Relaxed crystal structures

ThWN3 (Pm-3m), relaxed in r2SCAN:
{"group": "Pm-3m", "cell": {"a": 3.972}, "sites": [["Th", "1a", 0, 0, 0], ["W", "1b", 0.5, 0.5, 0.5], ["N", "3c", 0, 0.5, 0.5]]}

ScHfN2 (P4/mmm), relaxed in r2SCAN:
{"group": "P4/mmm", "cell": {"a": 3.187, "c": 4.494}, "sites": [["Sc", "1a", 0, 0, 0], ["Hf", "1d", 0.5, 0.5, 0.5], ["N", "1b", 0, 0, 0.5], ["N", "1c", 0.5, 0.5, 0]]}

Sc3HfN4 (Pm-3m), relaxed in PBEsol:
{"group": "Pm-3m", "cell": {"a": 4.467}, "sites": [["Hf", "1a", 0, 0, 0], ["Sc", "3c", 0, 0.5, 0.5], ["N", "1b", 0.5, 0.5, 0.5], ["N", "3d", 0.5, 0, 0]]}

ScHfN2 (P63/mmc), relaxed in r2SCAN:
{"group": "P6_3/mmc", "cell": {"a": 3.152, "c": 10.645}, "sites": [["Sc", "2a", 0, 0, 0], ["Hf", "2c", "1/3", "2/3", 0.25], ["N", "4f", "1/3", "2/3", 0.6224]]}
